Relaxed point defects in CuHg2AlTe4 (Pmn21)

Each is one defect in a periodic cell, named by the atoms that it adds and removes. Nearby atoms may have rearranged, and its site needn't be the most stable one. Unless it was free, the lattice is the bulk crystal's, which may come from another functional.

One interstitial Hg atom (Al6Cu6Hg13Te24, charge +2), relaxed in r2SCAN:
49
Lattice="0 7.7179 -7.3265 8.8194 0 -7.3265 -8.8194 -7.7179 -7.3265" pbc="T T T"
Al -0.071 -1.309 -18.323
Hg 1.996 2.422 -18.11
Te -2.312 -2.506 -17.6
Te -0.202 1.088 -17.189
Hg 2.121 -2.523 -14.852
Hg -2.273 -2.565 -14.781
Cu -0.011 -6.511 -14.678
Al -4.404 1.244 -14.703
Al 4.449 1.39 -14.672
Cu 0.03 1.197 -14.616
Hg 6.6 5.184 -14.538
Te -2.177 -5.276 -13.96
Te 2.165 2.477 -13.898
Te -2.185 2.465 -13.834
Te -0.057 -1.172 -13.67
Te -8.776 -1.112 -13.623
Te -4.418 -1.133 -13.614
Hg -2.262 -5.108 -11.161
Hg -6.536 -5.126 -11.144
Cu 4.369 -1.435 -11.105
Al -0.053 -1.286 -11.051
Hg 2.338 2.546 -11.08
Cu -4.438 -1.135 -11.029
Hg 6.711 2.473 -11.04
Cu 4.387 6.524 -10.971
Hg -1.928 2.587 -10.783
Te -6.586 -2.397 -10.299
Te -2.305 -2.412 -10.281
Te 2.131 -2.484 -10.152
Te 2.259 5.259 -10.229
Te 4.468 0.969 -10.069
Te -4.394 -6.55 -9.999
Te -4.354 1.211 -9.981
Te 0.169 1.067 -9.915
Hg -2.22 -2.553 -7.485
Al 4.419 1.218 -7.411
Hg 2.219 5.152 -7.403
Hg 2.194 -2.506 -7.268
Cu 0.043 1.174 -7.331
Te 2.191 2.43 -6.623
Te -2.087 2.46 -6.563
Te -6.612 -5.234 -6.502
Te -4.45 -1.071 -6.419
Te -0.072 -1.154 -6.297
Te 4.396 -1.115 -6.236
Hg -4.416 -3.877 -4.864
Al 0.045 -1.232 -3.659
Te -2.178 -2.39 -2.782
Te 0.126 1.182 -2.592

Al in place of one Te atom (Al7Cu6Hg12Te23, charge +1), relaxed in r2SCAN:
48
Lattice="0 7.7179 -7.3265 8.8194 0 -7.3265 -8.8194 -7.7179 -7.3265" pbc="T T T"
Al -0.107 -1.303 -18.476
Hg 2.271 2.48 -18.413
Te -2.251 -2.437 -17.47
Te -0.05 1.146 -17.481
Hg 2.18 -2.723 -14.94
Hg -1.289 -1.345 -14.928
Cu -0.233 1.136 -14.94
Hg 6.544 5.035 -14.691
Cu -0.174 -6.598 -14.643
Al 4.296 1.13 -14.641
Al -4.488 1.182 -14.635
Te -2.225 -5.135 -14.059
Te -2.228 2.39 -13.867
Te 1.923 2.076 -13.788
Te -4.187 -1.245 -13.683
Te 4.247 -1.284 -13.551
Al 0.747 -0.542 -13.369
Hg -2.252 -5.159 -11.303
Hg -6.591 -5.196 -11.082
Cu -4.415 -1.197 -11.109
Hg -2.124 2.52 -11.005
Cu 4.35 -1.28 -10.945
Al 0.169 -1.249 -10.922
Hg 6.663 2.521 -10.907
Cu 4.436 6.548 -10.94
Hg 2.172 2.539 -10.845
Te -6.607 -2.402 -10.383
Te -2.2 -2.406 -10.374
Te 2.25 5.28 -10.247
Te 2.286 -2.577 -10.069
Te -4.376 -6.524 -9.955
Te -4.387 1.11 -9.956
Te 4.412 1.087 -9.96
Te -0.012 1.116 -9.767
Hg -2.311 -2.665 -7.578
Hg 2.368 5.093 -7.384
Hg 2.109 -2.418 -7.284
Al 4.437 1.214 -7.3
Cu -0.099 1.154 -7.177
Te -6.774 -5.356 -6.573
Te 2.128 2.36 -6.567
Te -2.324 2.349 -6.453
Te 0.008 6.436 -6.438
Te -0.203 -1.241 -6.256
Te 4.405 -1.203 -6.203
Al -0.054 -1.319 -3.609
Te -2.302 -2.495 -2.873
Te 0.046 1.096 -2.584
